Relaxed structures from a DFT study of N2 adsorbed on Al/Ni-terminated NiAl(110)

They can include metastable forms and reference structures, such as a clean host or a free molecule. Learned potentials proposed many of the starting structures, and made any amorphous part.

A slab (Al32N2Ni32), relaxed in rev-vdW-DF2 with the first 32 atoms held:
66
Lattice="9.9787 0 0 -3.3262 9.408 0 0 0 25" pbc="T T F"
Ni 0 0 6
Al 2.495 0 6
Ni 4.989 0 6
Al 7.484 0 6
Al -0.832 2.352 6
Ni 1.663 2.352 6
Al 4.158 2.352 6
Ni 6.652 2.352 6
Ni -1.663 4.704 6
Al 0.832 4.704 6
Ni 3.326 4.704 6
Al 5.821 4.704 6
Al -2.495 7.056 6
Ni 0 7.056 6
Al 2.495 7.056 6
Ni 4.989 7.056 6
Al 0.832 1.176 8.037
Ni 3.326 1.176 8.037
Al 5.821 1.176 8.037
Ni 8.316 1.176 8.037
Ni 0 3.528 8.037
Al 2.495 3.528 8.037
Ni 4.989 3.528 8.037
Al 7.484 3.528 8.037
Al -0.832 5.88 8.037
Ni 1.663 5.88 8.037
Al 4.158 5.88 8.037
Ni 6.653 5.88 8.037
Ni -1.663 8.232 8.037
Al 0.832 8.232 8.037
Ni 3.326 8.232 8.037
Al 5.821 8.232 8.037
Ni 0.011 0.002 10.019
Al 2.501 0.009 10.049
Al 4.152 2.343 10.049
Ni 6.642 2.348 10.018
Ni 1.657 2.356 10.03
Al 9.145 2.354 10.05
Al 0.829 4.705 10.05
Ni 3.327 4.692 10.019
Ni 0 7.067 10.019
Ni 1.67 9.403 10.03
Al 4.16 9.405 10.05
Al 5.834 4.722 10.107
Ni 8.302 4.714 10.066
Ni 5.004 7.046 10.065
Al 7.471 7.037 10.107
Al 2.498 7.054 10.05
Ni 3.327 1.175 11.987
Ni 8.316 1.175 11.975
Ni -0.007 3.533 11.977
Ni 4.959 3.483 11.965
Ni 1.664 5.879 11.975
Ni 3.335 8.226 11.977
Ni -1.632 8.274 11.966
Al 7.483 3.476 12.112
Al -0.783 5.898 12.113
Al 4.111 5.861 12.112
Al 5.823 8.282 12.113
Al 0.831 1.187 12.169
Al 5.823 1.163 12.169
Al 2.484 3.524 12.169
Al 0.844 8.235 12.169
Ni 6.653 5.878 12.252
N 6.651 5.872 14.105
N 6.649 5.868 15.222

A slab (Al32N2Ni32), relaxed in rev-vdW-DF2 with the first 32 atoms held:
66
Lattice="9.9787 0 0 -3.3262 9.408 0 0 0 25" pbc="T T F"
Ni 0 0 6
Al 2.495 0 6
Ni 4.989 0 6
Al 7.484 0 6
Al -0.832 2.352 6
Ni 1.663 2.352 6
Al 4.158 2.352 6
Ni 6.652 2.352 6
Ni -1.663 4.704 6
Al 0.832 4.704 6
Ni 3.326 4.704 6
Al 5.821 4.704 6
Al -2.495 7.056 6
Ni 0 7.056 6
Al 2.495 7.056 6
Ni 4.989 7.056 6
Al 0.832 1.176 8.037
Ni 3.326 1.176 8.037
Al 5.821 1.176 8.037
Ni 8.316 1.176 8.037
Ni 0 3.528 8.037
Al 2.495 3.528 8.037
Ni 4.989 3.528 8.037
Al 7.484 3.528 8.037
Al -0.832 5.88 8.037
Ni 1.663 5.88 8.037
Al 4.158 5.88 8.037
Ni 6.653 5.88 8.037
Ni -1.663 8.232 8.037
Al 0.832 8.232 8.037
Ni 3.326 8.232 8.037
Al 5.821 8.232 8.037
Ni 0 0 10.029
Ni 4.99 0 10.028
Ni 1.663 2.352 10.029
Ni 6.652 2.352 10.029
Ni -1.663 4.704 10.029
Ni 3.326 4.704 10.028
Ni 0 7.056 10.028
Ni 4.99 7.056 10.028
Al 2.495 0 10.059
Al 7.484 0 10.059
Al -0.832 2.352 10.059
Al 4.158 2.352 10.059
Al 0.831 4.704 10.058
Al 5.821 4.704 10.059
Al -2.495 7.056 10.059
Al 2.495 7.056 10.058
Ni 3.326 1.176 11.982
Ni 8.315 1.175 11.982
Ni 0.001 3.529 11.982
Ni 4.989 3.528 11.982
Ni 1.663 5.88 11.98
Ni 6.653 5.88 11.982
Ni -1.663 8.232 11.981
Ni 3.326 8.232 11.981
Al 0.832 1.176 12.161
Al 5.821 1.175 12.162
Al 2.495 3.529 12.162
Al 7.484 3.528 12.161
Al -0.832 5.88 12.161
Al 4.158 5.88 12.158
Al 0.831 8.233 12.159
Al 5.82 8.232 12.161
N 1.615 7.288 15.765
N 2.337 6.579 16.198

A slab (Al32N2Ni32), relaxed in rev-vdW-DF2 with the first 32 atoms held:
66
Lattice="9.9787 0 0 -3.3262 9.408 0 0 0 25" pbc="T T F"
Ni 0 0 6
Al 2.495 0 6
Ni 4.989 0 6
Al 7.484 0 6
Al -0.832 2.352 6
Ni 1.663 2.352 6
Al 4.158 2.352 6
Ni 6.652 2.352 6
Ni -1.663 4.704 6
Al 0.832 4.704 6
Ni 3.326 4.704 6
Al 5.821 4.704 6
Al -2.495 7.056 6
Ni 0 7.056 6
Al 2.495 7.056 6
Ni 4.989 7.056 6
Al 0.832 1.176 8.037
Ni 3.326 1.176 8.037
Al 5.821 1.176 8.037
Ni 8.316 1.176 8.037
Ni 0 3.528 8.037
Al 2.495 3.528 8.037
Ni 4.989 3.528 8.037
Al 7.484 3.528 8.037
Al -0.832 5.88 8.037
Ni 1.663 5.88 8.037
Al 4.158 5.88 8.037
Ni 6.653 5.88 8.037
Ni -1.663 8.232 8.037
Al 0.832 8.232 8.037
Ni 3.326 8.232 8.037
Al 5.821 8.232 8.037
Ni 0 0 10.029
Ni 4.99 0 10.029
Ni 1.663 2.352 10.028
Ni 6.652 2.352 10.028
Ni -1.663 4.704 10.028
Ni 3.326 4.704 10.029
Ni 0 7.057 10.028
Ni 4.989 7.056 10.029
Al 2.495 0 10.059
Al 7.484 0 10.059
Al -0.832 2.352 10.058
Al 4.158 2.352 10.059
Al 0.832 4.704 10.058
Al 5.821 4.704 10.058
Al -2.495 7.056 10.058
Al 2.495 7.056 10.059
Ni 3.326 1.176 11.982
Ni 8.316 1.176 11.981
Ni -0.001 3.528 11.981
Ni 4.989 3.528 11.981
Ni 1.663 5.88 11.982
Ni 6.653 5.88 11.981
Ni -1.664 8.232 11.982
Ni 3.326 8.232 11.982
Al 0.831 1.177 12.162
Al 5.821 1.177 12.162
Al 2.494 3.528 12.161
Al 7.483 3.527 12.16
Al -0.831 5.881 12.156
Al 4.158 5.88 12.162
Al 0.831 8.232 12.161
Al 5.821 8.232 12.161
N 7.978 4.016 15.751
N -1.351 4.704 16.314

A slab (Al32N2Ni32), relaxed in rev-vdW-DF2 with the first 32 atoms held:
66
Lattice="9.9787 0 0 -3.3262 9.408 0 0 0 25" pbc="T T F"
Ni 0 0 6
Al 2.495 0 6
Ni 4.989 0 6
Al 7.484 0 6
Al -0.832 2.352 6
Ni 1.663 2.352 6
Al 4.158 2.352 6
Ni 6.652 2.352 6
Ni -1.663 4.704 6
Al 0.832 4.704 6
Ni 3.326 4.704 6
Al 5.821 4.704 6
Al -2.495 7.056 6
Ni 0 7.056 6
Al 2.495 7.056 6
Ni 4.989 7.056 6
Al 0.832 1.176 8.037
Ni 3.326 1.176 8.037
Al 5.821 1.176 8.037
Ni 8.316 1.176 8.037
Ni 0 3.528 8.037
Al 2.495 3.528 8.037
Ni 4.989 3.528 8.037
Al 7.484 3.528 8.037
Al -0.832 5.88 8.037
Ni 1.663 5.88 8.037
Al 4.158 5.88 8.037
Ni 6.653 5.88 8.037
Ni -1.663 8.232 8.037
Al 0.832 8.232 8.037
Ni 3.326 8.232 8.037
Al 5.821 8.232 8.037
Ni 0 0 10.029
Ni 4.989 0 10.028
Ni 1.663 2.352 10.029
Ni 6.652 2.352 10.028
Ni -1.663 4.704 10.028
Ni 3.326 4.704 10.028
Ni 0 7.056 10.029
Ni 4.989 7.056 10.028
Al 2.495 0 10.059
Al 7.484 0 10.059
Al -0.832 2.352 10.059
Al 4.157 2.352 10.058
Al 0.832 4.704 10.059
Al 5.821 4.704 10.058
Al -2.495 7.056 10.059
Al 2.495 7.056 10.059
Ni 3.327 1.177 11.982
Ni 8.316 1.176 11.981
Ni 0 3.528 11.982
Ni 4.989 3.528 11.98
Ni 1.663 5.88 11.982
Ni 6.652 5.879 11.982
Ni -1.663 8.232 11.982
Ni 3.326 8.232 11.982
Al 0.832 1.176 12.161
Al 5.821 1.175 12.161
Al 2.494 3.528 12.16
Al 7.485 3.528 12.16
Al -0.832 5.88 12.161
Al 4.158 5.88 12.16
Al 0.832 8.232 12.161
Al 5.821 8.232 12.161
N 5.609 3.274 15.824
N 4.732 3.874 16.112

A slab (Al32N2Ni32), relaxed in rev-vdW-DF2 with the first 32 atoms held:
66
Lattice="9.9787 0 0 -3.3262 9.408 0 0 0 25" pbc="T T F"
Ni 0 0 6
Al 2.495 0 6
Ni 4.989 0 6
Al 7.484 0 6
Al -0.832 2.352 6
Ni 1.663 2.352 6
Al 4.158 2.352 6
Ni 6.652 2.352 6
Ni -1.663 4.704 6
Al 0.832 4.704 6
Ni 3.326 4.704 6
Al 5.821 4.704 6
Al -2.495 7.056 6
Ni 0 7.056 6
Al 2.495 7.056 6
Ni 4.989 7.056 6
Al 0.832 1.176 8.037
Ni 3.326 1.176 8.037
Al 5.821 1.176 8.037
Ni 8.316 1.176 8.037
Ni 0 3.528 8.037
Al 2.495 3.528 8.037
Ni 4.989 3.528 8.037
Al 7.484 3.528 8.037
Al -0.832 5.88 8.037
Ni 1.663 5.88 8.037
Al 4.158 5.88 8.037
Ni 6.653 5.88 8.037
Ni -1.663 8.232 8.037
Al 0.832 8.232 8.037
Ni 3.326 8.232 8.037
Al 5.821 8.232 8.037
Ni 0 0 10.028
Ni 4.989 0 10.028
Ni 1.663 2.352 10.029
Ni 6.653 2.352 10.028
Ni -1.663 4.704 10.029
Ni 3.326 4.704 10.029
Ni 0 7.056 10.029
Ni 4.989 7.056 10.028
Al 2.495 0 10.059
Al 7.484 0 10.058
Al -0.831 2.352 10.058
Al 4.158 2.352 10.059
Al 0.832 4.704 10.059
Al 5.821 4.704 10.059
Al -2.495 7.056 10.059
Al 2.494 7.056 10.058
Ni 3.326 1.176 11.982
Ni 8.316 1.176 11.98
Ni 0 3.527 11.982
Ni 4.989 3.528 11.982
Ni 1.664 5.881 11.982
Ni 6.653 5.88 11.982
Ni -1.663 8.232 11.982
Ni 3.326 8.232 11.98
Al 0.831 1.175 12.162
Al 5.821 1.176 12.159
Al 2.495 3.528 12.161
Al 7.484 3.527 12.162
Al -0.831 5.88 12.161
Al 4.158 5.88 12.162
Al 0.832 8.232 12.162
Al 5.822 8.232 12.158
N 7.072 0.314 15.963
N 4.581 9.005 15.966
